Relaxed structures from a DFT study of interstitial H near the interface of pseudomorphic Si0.5Ge0.5 on Si(001)

They can include metastable forms and reference structures, such as a clean host or a free molecule. Learned potentials proposed many of the starting structures, and made any amorphous part.

A periodic cell (Ge120HSi360, charge -1), relaxed in HSE06:
481
Lattice="12.174 12.174 0 -12.174 12.174 0 0 0 33.1968" pbc="T T T"
Si -0.583 1.818 0.676
Ge -1.829 5.471 0.669
Ge 1.834 6.669 0.719
Si -6.71 7.968 0.686
Si 5.465 7.969 0.69
Ge -3.059 9.164 0.697
Ge 9.116 9.165 0.704
Ge 0.63 10.31 0.698
Si -7.906 11.574 0.729
Si 4.269 11.575 0.726
Ge -4.266 12.772 0.692
Ge 7.909 12.774 0.691
Si -0.582 13.993 0.675
Si -9.13 15.196 0.736
Si 3.044 15.195 0.733
Si -5.502 16.442 0.673
Si 6.672 16.441 0.672
Ge -1.83 17.646 0.668
Ge 1.832 18.839 0.713
Ge 0.628 22.485 0.702
Ge -1.175 3.627 2.102
Si 2.414 4.815 2.116
Ge -6.101 6.112 2.052
Ge 6.072 6.112 2.054
Ge -2.391 7.32 2.127
Si 1.229 8.498 2.125
Si -7.28 9.764 2.094
Si 4.894 9.768 2.095
Si -3.693 10.961 2.123
Si 8.481 10.967 2.126
Ge -12.147 12.197 2.115
Ge 0.03 12.194 2.109
Si -8.521 13.382 2.115
Si 3.654 13.382 2.112
Ge -4.927 14.629 2.111
Ge 7.25 14.629 2.111
Ge -1.178 15.803 2.101
Si 2.413 16.988 2.112
Ge -2.388 19.493 2.132
Si 1.226 20.665 2.12
Si 0.628 4.256 3.525
Ge 4.229 5.476 3.504
Ge -4.277 6.731 3.527
Si -0.541 7.882 3.514
Ge -9.119 9.143 3.5
Ge 3.058 9.153 3.508
Si -5.489 10.363 3.506
Si 6.683 10.371 3.507
Ge -1.852 11.555 3.504
Ge 10.318 11.559 3.513
Si -10.309 12.792 3.519
Si 1.866 12.791 3.515
Si -6.731 13.966 3.522
Si 5.443 13.965 3.519
Ge -3.048 15.22 3.524
Ge 9.128 15.216 3.526
Si 0.627 16.433 3.522
Ge 4.229 17.649 3.5
Ge -4.276 18.906 3.529
Si -0.536 20.054 3.52
Si 0.019 6.07 4.878
Si 3.641 7.309 4.9
Si -4.889 8.566 4.895
Si 7.286 8.574 4.889
Ge -1.18 9.701 4.907
Si -9.709 10.995 4.892
Si 2.467 11.008 4.906
Si -6.091 12.167 4.892
Si 6.08 12.174 4.901
Ge 1.223 14.603 4.945
Ge 4.861 15.792 4.945
Si 0.025 18.24 4.889
Si 3.648 19.48 4.9
Ge -1.18 21.875 4.91
Ge 1.234 2.432 4.954
Ge -3.678 4.875 4.968
Ge -2.445 13.383 4.985
Ge 9.728 13.388 5
Ge -7.316 15.792 4.95
Ge -3.68 17.05 4.97
Ge -1.777 5.477 6.347
Ge 1.836 6.65 6.303
Ge -6.698 7.901 6.292
Ge 5.476 7.913 6.279
Ge -3.053 9.091 6.324
Ge 0.645 10.423 6.338
Si -7.91 11.582 6.253
Si 4.266 11.601 6.278
Si -4.32 12.789 6.317
Si 7.847 12.79 6.331
Ge 1.845 18.838 6.314
Ge -3.054 21.263 6.325
Ge 0.647 22.601 6.336
Si -0.592 1.819 6.385
Si 3.044 3.053 6.388
Si -0.6 13.994 6.378
Si 3.035 15.233 6.369
Si -5.49 16.396 6.361
Si 6.685 16.389 6.357
Ge -1.778 17.655 6.35
Si -1.179 3.631 7.733
Ge 1.204 8.519 7.731
Ge -7.32 9.779 7.695
Ge 4.85 9.781 7.7
Ge -3.625 10.991 7.723
Ge 8.55 10.988 7.726
Ge -8.498 13.36 7.729
Ge 3.655 13.392 7.747
Si -4.886 14.585 7.705
Si 7.261 14.586 7.72
Si -1.181 15.804 7.729
Ge -6.073 18.25 7.747
Ge 1.206 20.704 7.74
Si 0.017 0.044 7.795
Si 2.466 4.86 7.757
Si -2.452 7.279 7.759
Si 0.005 12.218 7.787
Si 2.465 17.028 7.75
Ge 6.085 18.223 7.755
Si -2.453 19.453 7.764
Si 4.247 5.513 9.118
Si -4.248 6.689 9.126
Si -1.796 11.556 9.143
Si 10.383 11.552 9.143
Si -6.654 13.997 9.105
Si 5.483 14.041 9.149
Ge -3.043 15.209 9.085
Ge 9.13 15.183 9.08
Si -4.24 18.857 9.136
Ge 0.631 4.248 9.165
Ge -0.646 7.908 9.183
Ge -9.135 9.16 9.182
Ge 3.028 9.163 9.181
Ge -5.474 10.368 9.154
Ge 6.699 10.367 9.154
Si -10.339 12.805 9.161
Si 1.815 12.804 9.163
Ge 0.631 16.42 9.159
Si 4.247 17.619 9.154
Ge -0.646 20.082 9.184
H -8.976 15.276 9.404
Si -7.671 15.709 10.307
Ge -3.654 4.866 10.519
Si -9.773 11.008 10.536
Si 2.394 11.009 10.535
Si 4.833 15.816 10.538
Si 1.298 2.432 10.57
Si 0.034 6.081 10.567
Ge 3.671 7.287 10.59
Ge -4.859 8.494 10.563
Ge 7.311 8.493 10.567
Si -1.263 9.759 10.552
Ge -6.046 12.239 10.583
Ge 6.103 12.236 10.579
Ge -2.442 13.364 10.551
Ge 9.734 13.353 10.56
Si 1.264 14.597 10.576
Ge -3.721 17.024 10.551
Si 0.025 18.252 10.566
Ge 3.659 19.44 10.583
Si -1.26 21.932 10.556
Ge -5.685 16.323 11.844
Ge 0.581 10.367 11.938
Ge -7.958 11.624 11.95
Ge -1.829 17.66 11.934
Ge 0.586 22.545 11.939
Ge -0.558 1.808 11.952
Si 3.013 3.049 12.043
Ge -1.8 5.492 11.954
Si 1.828 6.632 11.969
Si -6.683 7.888 11.971
Si 5.501 7.873 11.989
Si -3.051 9.19 11.96
Si 9.123 9.186 11.959
Ge 4.209 11.602 11.953
Si -4.235 12.811 12.027
Si 7.93 12.792 12.012
Ge -0.575 13.985 11.972
Si 3.052 15.226 11.961
Ge 6.668 16.396 11.956
Si 1.816 18.811 11.967
Ge 1.219 8.482 13.336
Ge -7.289 9.739 13.334
Ge 4.89 9.726 13.342
Ge 1.214 20.66 13.339
Ge -1.213 3.645 13.408
Si 2.428 4.865 13.404
Ge -2.484 7.346 13.365
Si -3.612 10.989 13.358
Si 8.559 10.982 13.359
Si -0.02 12.156 13.388
Si 12.152 12.161 13.386
Si -8.523 13.433 13.389
Si 3.646 13.435 13.354
Si -4.854 14.643 13.35
Si 7.333 14.598 13.38
Ge -1.225 15.835 13.41
Si 2.432 17.024 13.364
Ge -6.107 18.196 13.381
Ge 6.056 18.253 13.414
Ge -2.491 19.511 13.362
Ge 1.825 12.793 14.745
Si 0.625 4.282 14.775
Si 4.226 5.464 14.802
Si -4.267 6.667 14.794
Ge -0.632 7.951 14.805
Ge 3.064 9.075 14.794
Ge -5.439 10.385 14.77
Ge 6.734 10.381 14.774
Si -1.819 11.561 14.762
Si 10.356 11.559 14.759
Ge -10.352 12.782 14.755
Ge -6.672 14.011 14.781
Ge 5.48 14.007 14.778
Si -3.09 15.238 14.77
Si 9.1 15.241 14.78
Si 0.632 16.45 14.759
Si 4.21 17.627 14.796
Si -4.284 18.829 14.778
Ge -0.64 20.122 14.801
Ge 3.063 21.252 14.791
Ge 1.219 2.468 16.196
Si -3.661 4.866 16.169
Ge 0 6.074 16.205
Si 3.657 7.252 16.204
Ge -4.86 8.498 16.194
Ge 7.314 8.487 16.188
Si -1.232 9.79 16.191
Ge -9.737 10.944 16.21
Ge 2.441 10.951 16.202
Si -6.088 12.182 16.201
Si 6.083 12.18 16.199
Ge -2.454 13.4 16.158
Ge 9.722 13.393 16.161
Ge 1.217 14.644 16.194
Si -7.31 15.847 16.178
Si 4.862 15.847 16.179
Si -3.662 17.04 16.162
Ge 0.008 18.245 16.194
Si 3.653 19.425 16.198
Si -1.235 21.961 16.19
Si -5.484 16.446 17.536
Si 6.689 16.446 17.538
Si -0.622 1.834 17.58
Si -1.861 5.46 17.569
Si 1.846 6.699 17.588
Si -6.721 7.893 17.569
Si 5.456 7.896 17.572
Si -3.02 9.144 17.574
Si 0.579 10.356 17.575
Si -7.886 11.57 17.578
Si 4.287 11.571 17.579
Si -4.283 12.776 17.57
Si 7.888 12.777 17.569
Si -0.623 14.007 17.578
Si -9.095 15.232 17.574
Si 3.076 15.232 17.575
Si -1.858 17.631 17.558
Si 1.845 18.871 17.585
Si -3.023 21.315 17.572
Si 0.575 22.524 17.578
Si -0.009 0.008 18.932
Si -1.235 3.651 18.936
Si 2.444 4.869 18.939
Si -2.432 7.304 18.922
Si 1.211 8.528 18.926
Si -7.308 9.731 18.925
Si 4.869 9.732 18.927
Si -3.658 10.958 18.93
Si 8.515 10.957 18.927
Si -0.008 12.184 18.932
Si -8.512 13.396 18.928
Si 3.662 13.397 18.929
Si -4.879 14.619 18.91
Si 7.295 14.619 18.912
Si -1.234 15.826 18.932
Si 2.444 17.044 18.939
Si -6.086 18.255 18.925
Si 6.086 18.256 18.926
Si -2.429 19.474 18.916
Si 1.209 20.698 18.928
Si 0.605 4.261 20.282
Si 4.267 5.478 20.295
Si -4.262 6.701 20.281
Si -0.608 7.905 20.287
Si -9.138 9.138 20.285
Si 3.038 9.139 20.285
Si -5.481 10.339 20.287
Si 6.694 10.341 20.288
Si -1.833 11.57 20.29
Si 10.339 11.57 20.289
Si -10.347 12.787 20.281
Si 1.827 12.788 20.282
Si -6.692 14.007 20.287
Si 5.481 14.008 20.289
Si -3.058 15.217 20.286
Si 9.115 15.217 20.288
Si 0.604 16.434 20.282
Si 4.266 17.652 20.296
Si -4.259 18.873 20.278
Si -0.61 20.076 20.287
Si 1.214 2.436 21.642
Si -3.656 4.874 21.644
Si 0.002 6.084 21.648
Si 3.652 7.31 21.642
Si -4.871 8.52 21.648
Si 7.306 8.518 21.646
Si -1.221 9.738 21.64
Si -9.743 10.962 21.644
Si 2.433 10.963 21.645
Si -6.088 12.174 21.639
Si 6.087 12.174 21.641
Si -2.444 13.394 21.648
Si 9.73 13.393 21.648
Si 1.214 14.61 21.642
Si -3.655 17.047 21.642
Si 0.001 18.256 21.648
Si 3.65 19.484 21.643
Si -1.222 21.911 21.639
Si -7.303 15.827 21.653
Si 4.871 15.827 21.654
Si -0.613 1.828 23.002
Si 3.04 3.045 23.002
Si -1.827 5.478 23.003
Si 1.828 6.697 23.003
Si -6.698 7.915 23.005
Si 5.478 7.914 23.003
Si -3.044 9.129 23.005
Si 9.131 9.128 23.004
Si 0.605 10.35 23
Si -7.915 11.569 23
Si 4.26 11.569 23.001
Si -4.266 12.779 23.006
Si 7.909 12.78 23.007
Si -0.613 14.002 23.002
Si 3.039 15.219 23.003
Si -5.477 16.438 23.007
Si 6.697 16.438 23.009
Si -1.828 17.65 23.003
Si 1.826 18.871 23.004
Si 0.603 22.523 22.999
Si -1.218 3.653 24.363
Si 2.434 4.871 24.362
Si -6.089 6.089 24.366
Si 6.086 6.089 24.364
Si -2.434 7.303 24.363
Si 1.215 8.524 24.36
Si -7.306 9.742 24.359
Si 4.869 9.741 24.359
Si -3.654 10.955 24.364
Si 8.52 10.954 24.364
Si -0.005 12.175 24.361
Si 12.169 12.175 24.36
Si -8.524 13.394 24.36
Si 3.65 13.394 24.36
Si -4.87 14.608 24.363
Si 7.305 14.609 24.364
Si -1.219 15.826 24.363
Si 2.434 17.045 24.363
Si -2.434 19.476 24.363
Si 1.214 20.698 24.36
Si -3.043 3.041 25.723
Si 0.607 4.266 25.721
Si 4.26 5.477 25.721
Si -4.26 6.694 25.723
Si -0.609 7.915 25.723
Si -9.133 9.133 25.716
Si 3.042 9.132 25.716
Si -5.481 10.346 25.721
Si 6.694 10.346 25.721
Si -1.829 11.566 25.723
Si 10.345 11.566 25.723
Si -10.351 12.787 25.717
Si 1.823 12.786 25.717
Si -6.697 14.001 25.718
Si 5.477 14.001 25.719
Si -3.043 15.215 25.723
Si 0.607 16.439 25.721
Si 4.259 17.651 25.722
Si -4.26 18.868 25.723
Si -0.61 20.089 25.723
Si 1.218 2.44 27.078
Si -3.652 4.866 27.082
Si -0.001 6.091 27.083
Si 3.648 7.305 27.074
Si -4.871 8.52 27.08
Si 7.303 8.52 27.08
Si -1.22 9.741 27.083
Si -9.74 10.96 27.073
Si 2.435 10.96 27.073
Si -6.089 12.174 27.076
Si 6.085 12.174 27.076
Si -2.435 13.39 27.084
Si 9.74 13.391 27.085
Si 1.218 14.614 27.078
Si -7.303 15.825 27.08
Si 4.871 15.825 27.08
Si -3.653 17.04 27.082
Si -0.002 18.264 27.083
Si 3.647 19.479 27.074
Si -1.22 21.915 27.083
Si -0.604 1.828 28.439
Si 3.045 3.047 28.438
Si -1.826 5.477 28.441
Si 1.827 6.701 28.44
Si -6.7 7.907 28.432
Si 5.475 7.906 28.432
Si -3.049 9.133 28.442
Si 9.125 9.132 28.442
Si 0.612 10.353 28.434
Si -7.916 11.567 28.433
Si 4.259 11.566 28.433
Si -4.267 12.782 28.438
Si 7.908 12.782 28.438
Si -0.605 14.001 28.438
Si 3.045 15.22 28.437
Si -5.478 16.429 28.443
Si 6.696 16.429 28.442
Si -1.827 17.651 28.442
Si 1.826 18.875 28.441
Si 0.611 22.528 28.434
Si -1.212 3.651 29.8
Si 2.441 4.875 29.798
Si 6.08 6.081 29.796
Si -2.444 7.303 29.797
Si 1.22 8.532 29.795
Si -7.307 9.735 29.783
Si 4.869 9.734 29.783
Si -3.656 10.961 29.8
Si 8.518 10.961 29.8
Si -12.161 12.179 29.798
Si 0.013 12.178 29.797
Si -8.524 13.392 29.795
Si 3.651 13.392 29.794
Si -4.875 14.601 29.805
Si 7.3 14.602 29.804
Si -1.214 15.824 29.8
Si 2.44 17.048 29.797
Si 6.08 18.255 29.795
Si -2.445 19.477 29.798
Si 1.218 20.707 29.796
Si -0.612 7.918 31.142
Si -5.492 10.349 31.148
Si 6.684 10.348 31.149
Si -1.818 11.574 31.145
Si 10.356 11.574 31.146
Si -0.613 20.093 31.143
Si 0.622 4.254 31.155
Si 4.261 5.479 31.17
Si -4.276 6.695 31.155
Si -9.124 9.134 31.154
Si 3.052 9.133 31.154
Si -10.336 12.78 31.17
Si 1.839 12.78 31.168
Si -6.709 14.002 31.166
Si 5.466 14.002 31.164
Si -3.042 15.21 31.155
Si 9.132 15.211 31.154
Si 0.621 16.427 31.153
Si 4.261 17.653 31.168
Si -4.276 18.869 31.157
Si 1.239 2.435 32.531
Si -3.688 4.854 32.501
Si 0.008 6.091 32.483
Si 3.67 7.319 32.52
Si -4.898 8.523 32.505
Si 7.278 8.524 32.51
Si -1.217 9.747 32.491
Si -9.699 10.958 32.527
Si 2.477 10.958 32.524
Si -6.119 12.164 32.512
Si 6.057 12.165 32.51
Si -2.405 13.395 32.516
Si 9.77 13.396 32.514
Si 1.239 14.608 32.529
Si -7.329 15.821 32.537
Si 4.846 15.821 32.536
Si -3.69 17.028 32.501
Si 0.005 18.263 32.48
Si 3.669 19.493 32.517
Si -1.218 21.921 32.494
